Relaxed structures from a DFT study of NH2NH adsorbed on Ru(0001) precovered with 1.3 (EtCp) per nm²

They can include metastable forms and reference structures, such as a clean host or a free molecule. Learned potentials proposed many of the starting structures, and made any amorphous part.

A slab (C14H21N2Ru100), relaxed in rev-vdW-DF2 with the first 50 atoms held:
137
Lattice="13.5531 0 0 -6.7765 11.7373 0 0 0 25" pbc="T T F"
Ru 0 1.565 6
Ru 2.711 1.565 6
Ru 5.421 1.565 6
Ru 8.132 1.565 6
Ru 10.842 1.565 6
Ru -1.355 3.912 6
Ru 1.355 3.912 6
Ru 4.066 3.912 6
Ru 6.777 3.912 6
Ru 9.487 3.912 6
Ru -2.711 6.26 6
Ru 0 6.26 6
Ru 2.711 6.26 6
Ru 5.421 6.26 6
Ru 8.132 6.26 6
Ru -4.066 8.607 6
Ru -1.355 8.607 6
Ru 1.355 8.607 6
Ru 4.066 8.607 6
Ru 6.776 8.607 6
Ru -5.421 10.955 6
Ru -2.711 10.955 6
Ru 0 10.955 6
Ru 2.711 10.955 6
Ru 5.421 10.955 6
Ru 1.355 0.782 8.138
Ru 4.066 0.782 8.138
Ru 6.777 0.782 8.138
Ru 9.487 0.782 8.138
Ru 12.198 0.782 8.138
Ru 0 3.13 8.138
Ru 2.711 3.13 8.138
Ru 5.421 3.13 8.138
Ru 8.132 3.13 8.138
Ru 10.843 3.13 8.138
Ru -1.355 5.477 8.138
Ru 1.355 5.477 8.138
Ru 4.066 5.477 8.138
Ru 6.777 5.477 8.138
Ru 9.487 5.477 8.138
Ru -2.711 7.825 8.138
Ru 0 7.825 8.138
Ru 2.711 7.825 8.138
Ru 5.421 7.825 8.138
Ru 8.132 7.825 8.138
Ru -4.066 10.172 8.138
Ru -1.355 10.172 8.138
Ru 1.355 10.172 8.138
Ru 4.066 10.172 8.138
Ru 6.777 10.172 8.138
Ru 0.003 1.561 10.279
Ru 2.714 1.562 10.281
Ru 5.418 1.56 10.253
Ru 8.125 1.562 10.285
Ru 10.839 1.559 10.289
Ru -1.36 3.914 10.268
Ru 1.352 3.915 10.27
Ru 4.06 3.916 10.273
Ru 6.779 3.92 10.267
Ru 9.484 3.919 10.27
Ru -2.715 6.256 10.261
Ru 0.004 6.261 10.265
Ru 2.712 6.262 10.286
Ru 5.422 6.262 10.281
Ru 8.137 6.254 10.28
Ru -4.064 8.606 10.265
Ru -1.349 8.602 10.261
Ru 1.359 8.609 10.283
Ru 4.061 8.616 10.276
Ru 6.773 8.612 10.279
Ru -5.416 10.956 10.263
Ru -2.715 10.957 10.266
Ru 0.004 10.963 10.283
Ru 2.708 10.95 10.268
Ru 5.418 10.95 10.265
Ru 1.419 0.791 12.338
Ru 9.425 0.794 12.336
Ru 12.194 0.793 12.346
Ru 0.029 3.131 12.327
Ru 8.139 3.147 12.322
Ru 10.821 3.11 12.322
Ru 2.662 3.153 12.328
Ru 1.388 5.46 12.337
Ru 4.062 5.492 12.339
Ru 6.761 5.488 12.333
Ru 0.042 7.849 12.34
Ru 2.691 7.805 12.337
Ru 5.421 7.782 12.326
Ru 8.109 7.825 12.314
Ru -1.354 10.145 12.31
Ru 1.329 10.15 12.338
Ru -4.044 10.176 12.322
Ru 4.072 0.75 12.406
Ru 6.748 0.774 12.392
Ru 5.416 3.167 12.359
Ru -1.345 5.45 12.351
Ru -2.727 7.84 12.367
Ru 4.065 10.165 12.435
Ru 6.785 10.161 12.392
Ru 9.488 5.47 12.468
N 5.407 1.016 14.02
N 5.37 2.418 14.397
C -1.656 6.977 14.413
C 12.191 0.426 14.474
H 9.23 0.711 14.541
C -1.704 5.523 14.473
C -3.001 7.503 14.494
C 6.247 9.95 14.519
C 6.623 11.338 14.451
C 10.427 5.141 14.615
C 9.645 6.34 14.592
C 4.77 9.9 14.583
C 4.271 11.241 14.596
H 8.032 3.634 14.694
H -0.766 7.551 14.697
H 5.389 0.401 14.844
H 10.478 2.99 14.767
H 1.694 10.009 14.782
H -5.953 11.719 14.762
H 4.493 2.65 14.884
H 12.188 1.383 15.004
H 6.184 2.675 14.969
H -0.92 4.952 14.979
H 8.64 6.419 15.009
H -3.233 8.462 14.961
H 4.233 9.049 15.003
H 6.874 9.176 14.965
C 2.983 11.719 15.215
C 10.086 3.861 15.34
C 8.612 3.641 15.643
C 1.999 10.642 15.641
H 10.037 0.602 16.092
H 1.085 11.091 16.058
H 8.456 2.682 16.16
H 10.659 3.864 16.289
H 8.2 4.447 16.269
H 2.435 9.975 16.401

A slab (C14H21N2Ru100), relaxed in rev-vdW-DF2 with the first 50 atoms held:
137
Lattice="13.5531 0 0 -6.7765 11.7373 0 0 0 25" pbc="T T F"
Ru 0 1.565 6
Ru 2.711 1.565 6
Ru 5.421 1.565 6
Ru 8.132 1.565 6
Ru 10.842 1.565 6
Ru -1.355 3.912 6
Ru 1.355 3.912 6
Ru 4.066 3.912 6
Ru 6.777 3.912 6
Ru 9.487 3.912 6
Ru -2.711 6.26 6
Ru 0 6.26 6
Ru 2.711 6.26 6
Ru 5.421 6.26 6
Ru 8.132 6.26 6
Ru -4.066 8.607 6
Ru -1.355 8.607 6
Ru 1.355 8.607 6
Ru 4.066 8.607 6
Ru 6.776 8.607 6
Ru -5.421 10.955 6
Ru -2.711 10.955 6
Ru 0 10.955 6
Ru 2.711 10.955 6
Ru 5.421 10.955 6
Ru 1.355 0.782 8.138
Ru 4.066 0.782 8.138
Ru 6.777 0.782 8.138
Ru 9.487 0.782 8.138
Ru 12.198 0.782 8.138
Ru 0 3.13 8.138
Ru 2.711 3.13 8.138
Ru 5.421 3.13 8.138
Ru 8.132 3.13 8.138
Ru 10.843 3.13 8.138
Ru -1.355 5.477 8.138
Ru 1.355 5.477 8.138
Ru 4.066 5.477 8.138
Ru 6.777 5.477 8.138
Ru 9.487 5.477 8.138
Ru -2.711 7.825 8.138
Ru 0 7.825 8.138
Ru 2.711 7.825 8.138
Ru 5.421 7.825 8.138
Ru 8.132 7.825 8.138
Ru -4.066 10.172 8.138
Ru -1.355 10.172 8.138
Ru 1.355 10.172 8.138
Ru 4.066 10.172 8.138
Ru 6.777 10.172 8.138
Ru 0.007 1.568 10.277
Ru 2.715 1.562 10.281
Ru 5.418 1.56 10.253
Ru 8.127 1.561 10.279
Ru 10.847 1.559 10.291
Ru -1.357 3.916 10.266
Ru 1.353 3.914 10.268
Ru 4.061 3.915 10.273
Ru 6.781 3.919 10.265
Ru 9.487 3.91 10.265
Ru -2.715 6.26 10.255
Ru 0.003 6.262 10.268
Ru 2.712 6.261 10.285
Ru 5.423 6.259 10.28
Ru 8.134 6.255 10.283
Ru -4.059 8.603 10.271
Ru -1.351 8.603 10.263
Ru 1.359 8.608 10.281
Ru 4.062 8.601 10.264
Ru 6.769 8.611 10.282
Ru 2.712 10.949 10.272
Ru -5.422 10.958 10.271
Ru -2.714 10.958 10.275
Ru 0.004 10.96 10.284
Ru 5.416 10.957 10.258
Ru 1.417 0.81 12.343
Ru 9.425 0.802 12.327
Ru 0.022 3.131 12.329
Ru 8.145 3.139 12.325
Ru 10.814 3.101 12.327
Ru 2.668 3.153 12.33
Ru 1.397 5.46 12.331
Ru 4.063 5.492 12.341
Ru 6.767 5.484 12.335
Ru 2.682 7.808 12.338
Ru 5.41 7.776 12.338
Ru 8.109 7.818 12.316
Ru 0.046 7.851 12.345
Ru -1.352 10.139 12.319
Ru -4.041 10.18 12.326
Ru 1.341 10.161 12.339
Ru 6.793 10.165 12.344
Ru 4.071 0.753 12.41
Ru 6.769 0.764 12.402
Ru 12.187 0.792 12.392
Ru 5.422 3.167 12.356
Ru -1.331 5.46 12.355
Ru 9.481 5.464 12.43
Ru -2.731 7.837 12.38
Ru 4.052 10.172 12.409
N 5.419 1.017 14.013
N 5.413 2.418 14.391
C -1.594 6.853 14.427
C 11.824 0.335 14.522
C 10.535 5.004 14.496
C -1.594 5.396 14.487
C 9.711 6.181 14.543
C -2.952 7.362 14.495
C 5.174 9.722 14.475
C 6.558 10.228 14.475
C 4.252 10.825 14.534
C 6.436 11.688 14.454
H -0.72 7.445 14.728
H 5.421 0.402 14.836
H 0.482 0.605 14.765
H 4.928 8.712 14.815
H 4.561 2.664 14.913
H 6.26 2.668 14.919
H -0.522 3.582 14.927
H 10.207 4.029 14.867
H 11.482 1.251 15.006
H 8.722 6.203 15.002
H -3.191 8.292 15.014
H 7.696 8.479 14.965
H -4.932 9.99 15.001
H 3.263 10.759 14.987
H 0.439 5.054 15.074
C -0.561 4.633 15.284
C 7.645 9.543 15.272
C -0.84 4.66 16.793
C 7.424 9.637 16.788
H -1.813 4.203 17.028
H 6.468 9.176 17.077
H -6.148 10.687 17.118
H -0.856 5.695 17.169
H -0.064 4.109 17.345
H 8.229 9.122 17.335

A slab (C14H21N2Ru100), relaxed in rev-vdW-DF2 with the first 50 atoms held:
137
Lattice="13.5531 0 0 -6.7765 11.7373 0 0 0 25" pbc="T T F"
Ru 0 1.565 6
Ru 2.711 1.565 6
Ru 5.421 1.565 6
Ru 8.132 1.565 6
Ru 10.842 1.565 6
Ru -1.355 3.912 6
Ru 1.355 3.912 6
Ru 4.066 3.912 6
Ru 6.777 3.912 6
Ru 9.487 3.912 6
Ru -2.711 6.26 6
Ru 0 6.26 6
Ru 2.711 6.26 6
Ru 5.421 6.26 6
Ru 8.132 6.26 6
Ru -4.066 8.607 6
Ru -1.355 8.607 6
Ru 1.355 8.607 6
Ru 4.066 8.607 6
Ru 6.776 8.607 6
Ru -5.421 10.955 6
Ru -2.711 10.955 6
Ru 0 10.955 6
Ru 2.711 10.955 6
Ru 5.421 10.955 6
Ru 1.355 0.782 8.138
Ru 4.066 0.782 8.138
Ru 6.777 0.782 8.138
Ru 9.487 0.782 8.138
Ru 12.198 0.782 8.138
Ru 0 3.13 8.138
Ru 2.711 3.13 8.138
Ru 5.421 3.13 8.138
Ru 8.132 3.13 8.138
Ru 10.843 3.13 8.138
Ru -1.355 5.477 8.138
Ru 1.355 5.477 8.138
Ru 4.066 5.477 8.138
Ru 6.777 5.477 8.138
Ru 9.487 5.477 8.138
Ru -2.711 7.825 8.138
Ru 0 7.825 8.138
Ru 2.711 7.825 8.138
Ru 5.421 7.825 8.138
Ru 8.132 7.825 8.138
Ru -4.066 10.172 8.138
Ru -1.355 10.172 8.138
Ru 1.355 10.172 8.138
Ru 4.066 10.172 8.138
Ru 6.777 10.172 8.138
Ru -0.005 1.564 10.235
Ru 2.707 1.56 10.265
Ru 5.425 1.566 10.269
Ru 8.127 1.573 10.269
Ru 10.836 1.569 10.273
Ru -1.348 3.919 10.271
Ru 1.36 3.912 10.27
Ru 4.064 3.913 10.287
Ru 6.779 3.904 10.272
Ru 9.48 3.911 10.261
Ru -2.7 6.265 10.267
Ru 0.004 6.263 10.287
Ru 2.71 6.259 10.273
Ru 5.412 6.266 10.282
Ru 8.133 6.257 10.273
Ru -4.054 8.611 10.273
Ru -1.353 8.611 10.28
Ru 1.354 8.613 10.274
Ru 4.063 8.604 10.272
Ru 6.772 8.611 10.259
Ru -5.424 10.957 10.275
Ru -2.708 10.957 10.276
Ru 0.002 10.957 10.275
Ru 2.699 10.957 10.282
Ru 5.423 10.959 10.272
Ru 9.484 0.75 12.323
Ru 4.099 0.768 12.326
Ru 6.762 0.769 12.334
Ru 12.172 0.752 12.327
Ru 5.43 3.129 12.331
Ru -1.321 5.516 12.335
Ru 1.356 5.508 12.332
Ru 4.083 5.51 12.337
Ru 6.735 5.459 12.313
Ru 9.478 5.492 12.344
Ru 0.001 7.83 12.342
Ru 2.703 7.818 12.342
Ru 8.155 7.823 12.347
Ru -2.685 7.856 12.338
Ru -4.017 10.167 12.32
Ru -1.355 10.174 12.345
Ru 1.352 10.172 12.344
Ru 4.023 10.205 12.318
Ru 1.36 0.759 12.377
Ru 0.023 3.134 12.363
Ru 2.738 3.131 12.426
Ru 10.838 3.117 12.35
Ru 5.404 7.849 12.394
Ru 6.742 10.14 12.372
Ru 8.131 3.132 12.471
N 6.289 8.887 14.02
C 0.353 1.73 14.413
C 10.647 4.475 14.383
N 7.501 8.182 14.4
C 1.652 1.068 14.495
C 2.65 2.164 14.504
C 10.449 3.042 14.476
C 0.515 3.175 14.472
C 1.971 3.428 14.523
C 9.356 5.145 14.458
C 8.99 2.823 14.585
C 8.325 4.091 14.611
H -0.561 1.217 14.736
H 5.789 2.782 14.692
H -1.975 4.982 14.666
H 6.488 5.209 14.802
H 5.749 9.185 14.842
H 3.653 2.016 14.907
H 2.394 4.342 14.944
H 7.277 7.337 14.943
H 8.137 8.793 14.931
H 8.572 1.907 15.005
H 11.16 2.377 14.969
H -0.192 3.813 15.006
H 9.267 6.099 14.987
H -4.036 11.031 15.053
H -5.804 10.923 15.214
C 7.054 4.422 15.356
C -4.938 11.587 15.376
C 6.112 3.264 15.64
H 6.596 2.481 16.245
H 5.213 3.611 16.171
H 7.356 4.889 16.316
C 1.951 0.213 16.864
H 2.825 0.853 17.052
H 1.056 0.757 17.205
H -4.719 11.047 17.484

A slab (C14H21N2Ru100), relaxed in rev-vdW-DF2 with the first 50 atoms held:
137
Lattice="13.5531 0 0 -6.7765 11.7373 0 0 0 25" pbc="T T F"
Ru 0 1.565 6
Ru 2.711 1.565 6
Ru 5.421 1.565 6
Ru 8.132 1.565 6
Ru 10.842 1.565 6
Ru -1.355 3.912 6
Ru 1.355 3.912 6
Ru 4.066 3.912 6
Ru 6.777 3.912 6
Ru 9.487 3.912 6
Ru -2.711 6.26 6
Ru 0 6.26 6
Ru 2.711 6.26 6
Ru 5.421 6.26 6
Ru 8.132 6.26 6
Ru -4.066 8.607 6
Ru -1.355 8.607 6
Ru 1.355 8.607 6
Ru 4.066 8.607 6
Ru 6.776 8.607 6
Ru -5.421 10.955 6
Ru -2.711 10.955 6
Ru 0 10.955 6
Ru 2.711 10.955 6
Ru 5.421 10.955 6
Ru 1.355 0.782 8.138
Ru 4.066 0.782 8.138
Ru 6.777 0.782 8.138
Ru 9.487 0.782 8.138
Ru 12.198 0.782 8.138
Ru 0 3.13 8.138
Ru 2.711 3.13 8.138
Ru 5.421 3.13 8.138
Ru 8.132 3.13 8.138
Ru 10.843 3.13 8.138
Ru -1.355 5.477 8.138
Ru 1.355 5.477 8.138
Ru 4.066 5.477 8.138
Ru 6.777 5.477 8.138
Ru 9.487 5.477 8.138
Ru -2.711 7.825 8.138
Ru 0 7.825 8.138
Ru 2.711 7.825 8.138
Ru 5.421 7.825 8.138
Ru 8.132 7.825 8.138
Ru -4.066 10.172 8.138
Ru -1.355 10.172 8.138
Ru 1.355 10.172 8.138
Ru 4.066 10.172 8.138
Ru 6.777 10.172 8.138
Ru 5.414 1.563 10.236
Ru -0.002 1.576 10.27
Ru 2.703 1.569 10.28
Ru 8.131 1.562 10.258
Ru 10.844 1.567 10.273
Ru -1.352 3.908 10.271
Ru 1.344 3.913 10.262
Ru 4.071 3.922 10.276
Ru 6.781 3.907 10.273
Ru 9.488 3.911 10.286
Ru -2.711 6.262 10.278
Ru 0.001 6.261 10.271
Ru 2.718 6.265 10.268
Ru 5.423 6.269 10.283
Ru 8.134 6.255 10.274
Ru -4.063 8.61 10.273
Ru -1.355 8.608 10.283
Ru 1.359 8.61 10.273
Ru 4.068 8.605 10.28
Ru 6.774 8.615 10.252
Ru -5.43 10.957 10.28
Ru -2.709 10.956 10.274
Ru 0 10.954 10.267
Ru 2.704 10.962 10.274
Ru 5.431 10.96 10.278
Ru 1.344 0.731 12.329
Ru 4.037 0.752 12.331
Ru 9.523 0.777 12.329
Ru 12.187 0.776 12.337
Ru 2.697 3.121 12.346
Ru 10.853 3.123 12.329
Ru -1.393 5.498 12.326
Ru 4.105 5.538 12.334
Ru 6.774 5.473 12.322
Ru 9.512 5.49 12.329
Ru -2.698 7.828 12.339
Ru -0.001 7.852 12.328
Ru 2.714 7.859 12.339
Ru -1.369 10.144 12.334
Ru 1.363 10.142 12.332
Ru -4.02 10.194 12.329
Ru 4.019 10.204 12.32
Ru 6.779 0.762 12.357
Ru 5.437 3.135 12.367
Ru 8.155 3.138 12.431
Ru 1.341 5.503 12.354
Ru 5.409 7.85 12.409
Ru 8.17 7.806 12.361
Ru 6.752 10.184 12.4
Ru 0.001 3.13 12.463
N 6.305 8.899 14.012
C 5.738 1.746 14.4
C 2.469 4.557 14.395
N 7.524 8.211 14.396
C 7.014 1.036 14.477
C 8.048 2.095 14.493
C 2.297 3.117 14.47
C 5.95 3.182 14.475
C 7.416 3.386 14.527
C 1.172 5.2 14.482
C 0.842 2.875 14.583
H 11.135 2.855 14.633
C 0.159 4.133 14.623
H 4.807 1.26 14.72
H 3.398 5.075 14.663
H -1.657 5.274 14.842
H 5.771 9.215 14.832
H 9.047 1.907 14.893
H 7.316 7.365 14.944
H 8.161 8.836 14.91
H 0.439 1.952 15.001
H 3.017 2.471 14.977
H 5.26 3.842 15.005
H 7.874 4.268 14.978
H 1.038 6.172 14.964
H 1.308 10.994 15.039
H -0.45 10.844 15.113
C 0.386 11.532 15.331
C -1.12 4.448 15.359
C 11.477 3.293 15.597
H 10.587 3.628 16.149
H 11.95 2.473 16.16
H -0.818 4.877 16.337
C 7.199 0.121 16.831
H 6.277 0.634 17.145
H 8.049 0.776 17.076
H 0.52 10.939 17.427
